Relaxed structures: amorphous Si54La18Zr15Al13 oxynitride with 32% N

A learned potential made each cell by melting and quenching, and DFT then relaxed it at 0 K.

A cell of the glass, with its volume free (Al5La7N20O42Si21Zr6), relaxed in r2SCAN+rVV10:
101
Lattice="10.9563 0 0 0 10.9563 0 0 0 10.9563" pbc="T T T"
N 4.082 5.584 0.37
Zr 0.797 9.382 0.382
O 10.016 10.497 0.577
Si 1.909 2.149 0.716
O 8.036 7.202 0.717
O 7.949 2.502 0.839
N 5.255 2.888 0.992
Zr 9.839 6.569 1.194
O 5.782 8.652 1.207
Si 6.499 10.161 1.217
N 2.546 8.328 1.255
O 0.555 2.931 1.365
Si 4.968 4.549 1.412
O 1.47 5.496 1.525
N 5.085 0.007 1.58
N 2.901 1.505 1.942
Si 4.64 1.574 1.941
O 6.362 5.247 1.9
Al 6.397 7.068 1.909
Al 2.928 6.528 1.993
O 10.671 8.323 2.003
Al 4.118 8.985 2.248
Si 0.602 4.36 2.305
O 7.664 10.3 2.327
O 0.93 10.571 2.403
N 10.021 4.984 2.632
O 4.558 7.201 2.577
Zr 9.609 10.438 2.571
O 4.004 4.447 2.802
La 8.088 3.77 3.003
Si 2.306 0.316 3.069
O 7.537 7.264 3.219
O 5.056 2.136 3.492
Zr 1.108 8.677 3.515
O 9.827 1.29 3.605
O 1.395 3.795 3.615
N 3.105 9.833 3.583
O 1.976 6.757 3.725
Si 4.498 3.551 4.079
N 9.932 9.206 4.267
N 1.992 1.065 4.534
Si 1.811 2.7 4.724
O 5.794 4.325 4.729
Zr 8.327 7.665 4.873
Si 9.956 1.886 5.131
O 8.953 3.147 5.116
O 3.333 3.276 5.202
O 8.129 5.467 5.252
O 3.873 7.283 5.285
Si 2.291 6.87 5.366
N 1.443 8.413 5.635
N 7.452 9.419 5.562
O 0.435 2.708 5.668
Al 9.15 10.091 5.682
Si 6.659 5.174 5.837
La 3.077 10.461 5.989
O 6.286 6.785 6.075
O 10.083 7.066 6.08
O 5.431 0.474 6.257
N 9.594 0.777 6.3
La 10.299 4.772 6.32
N 1.992 5.606 6.456
Si 4.849 7.447 6.535
Si 6.318 10.099 6.581
Si 0.121 8.223 6.735
O 5.035 9.036 6.772
O 6.374 4.424 7.223
N 9.962 9.382 7.286
Si 10.152 0.058 7.726
La 4.989 2.315 7.796
Si 2.958 5.607 7.871
N 4.237 6.756 7.906
O 0.748 0.422 8.041
O 0.988 7.798 8.045
O 6.943 10.162 8.084
O 3.237 0.766 8.315
O 9.385 3.508 8.556
O 10.588 5.704 8.551
N 3.873 4.322 8.689
O 8.093 5.966 8.723
O 9.173 0.421 9.004
Zr 5.972 5.597 8.959
Si 1.939 0.334 9.195
Si 9.271 4.962 9.245
Al 7.385 0.335 9.312
Si 0.647 6.792 9.264
N 2.122 5.959 9.443
N 6.469 1.82 9.506
O 6.121 7.485 9.592
La 8.286 8.312 9.558
O 2.132 9.707 9.666
La 3.923 8.111 10.087
Si 3.1 4.734 10.199
O 6.617 4.336 10.312
La 9.92 2.156 10.531
N 10.784 7.629 10.467
N 1.294 1.043 10.576
O 7.219 10.237 10.704
O 9.602 4.867 10.816
Si 6.601 2.792 10.858
O 2.578 3.365 10.854

A cell of the glass, with its volume free (Al5La7N20O42Si21Zr6), relaxed in r2SCAN+rVV10:
101
Lattice="11.0555 0 0 0 11.0555 0 0 0 11.0555" pbc="T T T"
Si 4.011 3.432 0.239
N 4.43 1.744 0.275
O 2.402 3.855 0.32
O 9.069 1.687 0.447
O 10.9 4.286 0.491
N 0.811 7.567 0.5
Si 9.477 0.104 0.589
Zr 9.201 5.636 0.647
O 7.636 6.861 0.845
Si 7.887 2.773 0.858
Si 1.319 0.666 1.041
O 4.924 6.866 1.186
O 4.898 10.218 1.256
O 2.433 10.547 1.336
O 10.898 11.033 1.344
N 6.768 1.712 1.738
N 8.225 4.147 1.724
O 8.391 10.61 1.695
La 3.1 8.184 1.784
Si 5.042 2.082 1.877
N 4.469 3.708 1.918
O 1.528 1.933 2.018
Si 0.498 6.971 2.066
O 1.68 5.832 2.398
O 10.101 6.265 2.368
Zr 2.096 3.827 2.551
Si 7.602 0.535 2.769
Si 4.9 10.581 2.867
O 4.47 1.1 3.038
La 5.817 5.646 3.057
O 0.775 8.251 3.069
N 6.502 10.455 3.43
O 3.893 9.595 3.679
N 8.725 1.211 3.819
La 9.383 3.997 3.78
O 0.53 3.536 3.908
La 10.628 10.03 4.069
N 3.989 6.795 4.309
O 3.027 3.589 4.376
O 7.878 5.629 4.728
N 8.595 9.209 5.048
Si 7.026 9.869 4.974
O 1.213 0.663 5.061
O 5.461 4.616 5.326
Si 8.12 1.415 5.373
Zr 3.992 8.478 5.432
Zr 1.521 2.746 5.502
O 5.998 8.714 5.489
O 7.84 3.015 5.598
Zr 3.555 5.275 5.709
N 6.933 0.303 5.88
Zr 8.583 7.301 5.865
Al 7 4.483 6.138
N 10.509 7.094 6.245
O 9.291 0.997 6.46
O 10.752 2.999 6.514
O 1.857 4.397 6.548
N 0.425 9.685 6.527
O 3.125 10.286 6.465
Si 1.578 10.914 6.452
N 2.303 7.43 6.74
Si 0.709 8.051 6.964
O 7.903 5.637 7.214
O 4.905 1.269 7.337
Si 6.326 0.54 7.443
N 1.939 1.134 7.615
Si 9.922 2.045 7.557
La 10.926 5.111 7.703
N 4.159 5.705 7.678
O 4.541 8.254 7.797
Al 3.578 0.347 7.886
O 6.443 3.795 7.964
O 8.174 7.919 7.971
Si 3.331 7.108 8.071
La 9.379 10.049 8.079
O 6.331 10.052 8.097
O 8.995 3.238 8.26
N 7.315 1.217 8.618
Si 7.923 6.464 8.642
N 10.535 0.999 8.681
O 0.377 7.991 8.666
Si 7.495 2.848 8.832
Al 5.327 4.944 8.764
Si 5.124 9.269 8.903
Si 1.033 1.473 9.083
O 0.919 3.127 9.27
O 6.481 6.216 9.439
N 4.118 10.506 9.429
N 1.135 5.606 9.544
O 9.108 5.909 9.583
O 2.808 7.584 9.577
Si 1.195 7.221 9.964
O 4.665 4.316 10.18
O 5.911 8.665 10.193
O 7.32 3.21 10.423
O 9.025 10.299 10.375
N 1.735 0.864 10.472
Si 1.051 4.241 10.471
La 6.579 0.023 10.689
Al 3.45 0.16 10.988
Al 6.166 7.147 11.046

A cell of the glass, with its volume free (Al5La7N20O42Si21Zr6), relaxed in r2SCAN+rVV10:
101
Lattice="11.0388 0 0 0 11.0388 0 0 0 11.0388" pbc="T T T"
Si 8.531 10.891 0.047
Al 3.318 8.886 0.051
O 1.488 4.824 0.44
N 8.892 1.448 0.545
O 6.081 5.518 0.488
O 10.717 6.981 0.585
Zr 6.562 2.103 0.707
Si 4.506 5.078 0.737
O 2.039 7.946 0.923
O 0.401 0.839 0.989
O 4.81 9.034 0.956
La 10.997 9.35 1.142
O 4.466 3.45 1.156
N 10.341 3.513 1.299
Si 3.049 2.536 1.394
O 8.447 9.925 1.384
Si 10.224 1.82 1.54
O 7.47 3.563 1.597
Si 0.778 4.309 1.766
Zr 6.392 9.913 1.782
O 4.036 5.915 2.027
O 8.705 5.95 2.105
Si 10.194 6.62 2.1
N 6.14 0.898 2.219
Al 8.875 4.229 2.325
O 3.444 1.279 2.352
O 1.944 3.302 2.4
N 0.359 5.568 2.864
O 10.1 8.014 2.894
O 1.344 9.798 2.979
O 10.174 1.665 3.167
La 6.134 6.374 3.207
La 2.459 7.434 3.185
Si 4.813 1.034 3.257
N 6.752 8.768 3.529
O 4.614 10.474 3.691
N 9.26 4.091 4.167
O 4.424 7.873 4.343
N 4.699 2.202 4.435
Si 5.37 9.197 4.426
Si 9.982 2.595 4.512
O 6.776 3.927 4.53
Si 0.741 9.89 4.469
Al 0.279 5.09 4.739
N 10.244 10.365 4.814
O 7.713 6.25 4.93
O 0.82 8.274 4.858
O 0.397 3.256 4.986
O 4.616 4.948 5.125
La 8.948 8.282 5.1
La 2.445 2.067 5.199
Si 8.052 4.696 5.212
Si 5.407 3.443 5.273
N 2.005 6.011 5.32
O 1.808 10.714 5.437
O 9.207 1.702 5.619
O 5.632 9.739 5.944
N 10.57 6.234 6.022
Si 9.571 0.151 6.093
Si 0.981 7.201 6.124
Si 3.371 5.421 6.165
O 3.003 3.915 6.717
O 8.421 10.208 6.666
O 5.747 3.062 6.812
O 8.204 4.425 6.827
O 3.812 0.752 6.879
Si 4.839 10.556 7.114
O 10.624 0.435 7.341
N 1.506 8.327 7.324
N 3.812 6.515 7.406
Zr 1.989 10.558 7.442
O 1.682 1.751 7.473
O 8.784 7.462 7.665
N 3.752 9.52 7.844
O 6.095 0.033 8.039
Al 6.931 3.692 7.968
Zr 9.728 5.774 7.966
Si 3.053 7.962 7.98
Si 0.243 1.666 8.254
N 10.553 3.06 8.739
La 7.727 9.092 8.676
La 3.669 3.122 8.821
O 0.377 6.158 8.939
N 5.757 4.723 8.954
N 7.567 2.301 9.109
Al 4.637 6.325 9.07
Si 6.464 1.02 9.29
O 0.849 0.558 9.399
O 6.293 7.154 9.532
N 8.424 5.13 9.697
N 3.24 7.683 9.664
O 5.17 1.751 9.974
Si 6.819 5.613 9.96
Zr 9.19 3.24 10.134
O 9.466 10.031 10.082
O 3.674 5.293 10.38
Zr 1.537 6.497 10.484
N 6.924 11.005 10.571
Si 1.618 0.761 10.847
N 2.498 2.148 10.913
O 2.278 10.333 11.005

A cell of the glass, with its volume free (Al5La7N20O42Si21Zr6), relaxed in r2SCAN+rVV10:
101
Lattice="10.9011 0 0 0 10.9011 0 0 0 10.9011" pbc="T T T"
N 10.042 9.977 0.05
O 5.728 8.323 0.16
N 7.243 10.884 0.155
O 8.335 3.619 0.341
Si 8.366 9.684 0.335
N 1.653 0.182 0.415
Si 4.255 8.923 0.413
Si 7.305 4.933 0.574
O 10.174 1.703 0.694
Si 10.874 0.223 0.991
N 5.869 4.192 1.025
Si 2.973 3.3 1.137
O 4.316 10.465 1.058
Si 0.401 4.367 1.168
N 1.07 6.012 1.249
O 1.39 3.074 1.281
La 6.091 1.524 1.462
Si 9.209 2.802 1.524
O 7.86 6.151 1.455
Si 2.921 0.297 1.602
N 3.577 7.967 1.646
O 3.52 1.832 1.732
O 8.381 8.947 1.824
N 3.397 4.641 2.073
Al 2.682 6.35 2.052
La 9.911 7.069 2.179
N 10.088 4.051 2.326
O 8.247 1.917 2.475
Si 5.048 4.544 2.476
La 6.363 7.766 2.564
O 10.768 10.881 2.646
N 2.455 10.296 2.934
Si 3.183 8.808 3.132
O 6.453 10.436 3.225
O 5.318 5.894 3.284
O 5.382 3.168 3.403
O 2.16 7.57 3.611
O 8.798 6.156 3.938
La 8.669 10.843 3.937
Al 1.152 0.04 4.04
O 1.511 1.712 4.212
N 4.462 8.885 4.228
O 4.505 0.822 4.318
O 0.516 6.035 4.36
Si 5.405 10.328 4.489
Zr 9.94 4.555 4.637
Si 4.748 2.379 4.721
O 6.559 7.44 4.959
Si 1.687 6.859 5.125
N 3.407 3.352 5.199
Si 1.811 2.693 5.438
O 8.333 3.407 5.378
Al 4.861 7.427 5.373
N 9.463 8.775 5.513
O 0.611 3.742 5.575
N 3.287 6.298 5.594
Zr 8.37 7.091 5.716
N 0.944 10.272 5.752
O 5.862 2.375 5.879
Si 3.867 4.753 6.047
N 6.262 10.149 5.954
N 8.939 0.51 6.114
Al 6.766 3.837 6.117
O 5.492 5.04 6.091
Si 0.056 8.957 6.412
O 9.418 5.544 6.476
N 1.231 7.663 6.553
Al 2.105 0.176 6.942
O 1.913 1.929 6.884
O 3.771 10.63 7.009
O 4.683 8.167 7.059
Zr 8.685 2.156 7.188
Si 5.121 9.811 7.187
Zr 8.103 9.949 7.205
O 3.343 4.705 7.622
O 7.647 7.575 7.608
O 7.284 3.684 7.808
Zr 3.048 6.809 7.911
O 10.125 9.188 7.993
O 10.164 2.929 8.18
O 7.901 0.761 8.516
N 6.061 9.862 8.625
O 1.741 0.181 8.685
La 9.199 5.139 8.782
O 4.749 6.516 9.035
Zr 6.386 7.706 9.154
La 1.227 2.575 9.264
La 5.23 4.027 9.276
Si 6.63 0.364 9.528
O 1.976 6.326 9.458
Si 10.238 8.699 9.674
O 1.018 8.82 9.7
O 5.691 1.666 9.797
O 8.302 8.69 9.888
Si 1.962 10.07 9.911
O 7.115 5.599 9.95
O 3.415 9.268 9.95
N 10.216 7.045 10.127
O 3.277 3.329 10.442
N 0.127 4.489 10.365
Si 0.696 6.129 10.42

A cell of the glass, with its volume free (Al5La7N20O44Si22Zr6), relaxed in r2SCAN+rVV10:
104
Lattice="11.0776 0 0 0 11.0776 0 0 0 11.0776" pbc="T T T"
Si 8.248 4.419 0.128
N 7.347 5.888 0.281
Si 3.478 8.976 0.4
Si 7.242 1.811 0.621
Si 9.434 10.958 0.597
N 4.44 10.398 0.695
N 8.991 1.57 0.875
O 7.135 3.439 0.901
N 9.716 4.377 1.061
O 4.683 4.84 1.097
Al 3.039 4.171 1.195
La 9.394 7.08 1.297
O 1.742 0.343 1.354
O 0.463 7.615 1.667
O 3.094 7.944 1.666
O 9.279 9.839 1.759
N 6.427 1.178 1.942
Si 9.785 2.848 1.901
Si 5.354 10.912 2.037
O 2.74 2.719 2.082
O 2.229 5.466 2.188
Si 1.83 7.108 2.224
Si 1.633 1.586 2.372
N 0.086 2.151 2.567
N 6.276 9.615 2.741
La 6.351 4.751 2.962
O 4.441 0.415 3.345
N 8.699 3.09 3.299
Al 7.467 1.684 3.42
O 4.722 6.404 3.406
Zr 8.204 9.675 3.517
O 8.627 0.471 3.831
O 9.192 5.672 3.803
O 9.566 8.185 3.831
Zr 5.273 8.26 3.818
O 1.982 0.751 3.877
O 4.49 3.85 3.914
O 1.705 7.08 3.921
O 7.213 7.299 3.977
N 3.276 9.157 3.96
Zr 3.183 5.26 4.178
Si 3.253 10.797 4.183
Si 9.273 4.168 4.481
Si 8.723 7.043 4.618
O 6.57 2.331 4.797
La 10.655 1.241 4.861
Si 2.423 8.139 4.961
O 10.747 3.794 5.054
O 2.474 4.182 5.634
O 8.025 9.787 5.67
La 4.174 2.332 5.829
N 8.221 4.273 5.841
O 3.288 6.924 5.75
O 3.669 10.963 5.812
N 5.271 8.602 5.938
O 10.594 10.191 6.014
O 1.762 8.924 6.147
Si 7.412 2.753 6.175
O 5.354 5.617 6.243
N 8.945 7.059 6.28
O 1.291 1.941 6.487
Si 4.774 7.097 6.533
N 8.415 1.465 6.671
Si 4.851 10.081 6.689
Zr 0.823 3.904 6.817
Al 9.365 8.912 6.847
Si 7.624 10.968 6.814
N 5.966 0.182 7.021
Si 8.759 5.514 7.063
Si 0.694 9.728 7.068
O 6.158 3.147 7.173
O 10.192 4.926 7.628
Al 6.009 4.815 7.703
O 1.424 10.951 7.823
N 10.926 8.623 7.989
O 7.516 5.559 8.11
O 4.929 7.164 8.149
N 8.494 10.142 8.08
Si 1.699 1.475 8.235
N 3.273 2.301 8.174
O 1.882 4.866 8.229
O 4.231 9.657 8.241
O 0.338 2.447 8.628
Al 3.188 3.964 9.007
La 9.155 1.524 9.072
O 4.872 4.674 9.096
Si 4.989 8.467 9.134
O 6.488 8.999 9.407
La 4.639 0.751 9.579
Si 8.032 9.483 9.562
O 8.729 3.725 9.806
O 2.067 0.99 9.914
Zr 0.108 8.56 9.948
La 0.119 4.57 10.011
O 6.656 1.646 10.196
O 9.027 8.402 10.229
O 10.886 6.671 10.471
O 2.511 4.085 10.637
N 4.419 7.819 10.566
N 2.031 9.388 10.636
N 10.774 10.776 10.649
Zr 5.419 5.922 10.711
O 8.114 10.71 10.662
Si 1.388 10.948 10.916

A cell of the glass, with its volume free (Al5La7N20O42Si21Zr6), relaxed in r2SCAN+rVV10:
101
Lattice="10.9135 0 0 0 10.9135 0 0 0 10.9135" pbc="T T T"
N 4.339 1.213 0.068
N 9.298 3.012 0.142
Si 8.215 10.076 0.115
La 6.785 3.881 0.205
N 0.937 4.404 0.239
Si 1.363 6.105 0.236
N 6.53 10.441 0.187
O 9.414 0.352 0.356
Si 10.216 4.258 0.639
O 4.569 7.85 1.244
Al 8.835 1.746 1.338
Zr 10.086 7.51 1.353
O 2.328 1.092 1.536
Si 3.874 1.678 1.643
N 9.627 5.425 1.61
La 4.154 5.444 1.832
N 7.136 2.042 1.864
N 1.532 6.566 1.919
O 8.228 9.854 1.93
Zr 6.342 0.241 2.134
O 4.255 3.193 2.081
O 8.287 7.315 2.5
O 6.668 4.762 2.698
N 0.194 8.785 2.653
O 9.729 1.574 2.825
Si 4.533 8.327 2.786
O 4.594 0.865 2.879
Si 1.685 8.028 2.909
O 2.989 9.059 2.901
Si 7.7 8.721 3.011
La 0.783 0.21 3.124
N 6.016 9.126 3.237
Zr 8.502 5.255 3.414
O 2.289 4.339 3.558
Al 1.118 5.638 3.585
O 4.277 6.973 3.636
La 5.94 2.997 4.088
O 7.415 0.722 4.201
Si 8.857 1.551 4.237
O 10.423 5.725 4.218
O 1.655 7.208 4.388
O 8.364 9.095 4.448
O 1.563 1.986 4.71
N 8.542 3.188 4.739
Si 2.373 3.391 4.91
O 7.918 6.47 4.909
O 9.92 0.798 5.178
O 3.85 2.811 5.313
Zr 6.511 9.852 5.314
O 0.966 10.04 5.297
O 5.485 5.333 5.438
La 10.28 7.919 5.372
O 5.115 0.211 5.59
Si 6.551 6.486 5.773
O 5.818 7.967 5.794
O 1.955 4.533 6.017
La 3.56 6.845 6.098
Zr 0.762 0.753 6.329
Si 9.252 3.269 6.312
Al 4.389 1.536 6.447
O 10.847 2.996 6.486
O 9.056 4.792 6.875
O 5.809 2.424 7.002
O 7.77 9.841 7.033
O 3.031 0.701 7.278
O 7.047 6.399 7.307
O 8.456 2.306 7.448
O 3.609 8.857 7.361
Al 0.88 4.341 7.472
O 0.419 6.05 7.779
N 10.068 8.341 7.806
N 10.499 0.211 7.894
Si 8.069 5.393 7.998
Si 9.423 9.856 8.026
Si 6.945 2.603 8.13
Si 3.564 10.268 8.164
O 4.088 6.121 8.299
Si 6.912 9.822 8.498
O 7.16 4.188 8.599
N 5.357 10.567 8.627
N 2.353 3.989 8.743
Si 10.453 6.998 8.793
O 10.773 3.501 8.877
O 6.747 8.271 9.055
N 8.862 6.279 9.211
Si 3.557 5.002 9.337
N 8.353 10.326 9.284
Zr 10.017 1.537 9.437
N 6.749 1.892 9.601
N 2.855 10.012 9.661
Si 1.244 3.298 9.805
La 4.373 8.091 9.864
Si 7.683 7.257 10.013
Si 5.693 0.679 10.092
N 1.092 1.64 10.08
O 4.604 4.389 10.395
N 0.235 7.13 10.408
O 2.868 6.133 10.511
Al 2.539 0.611 10.604
O 6.63 6.384 10.803
O 8.605 8.367 10.907
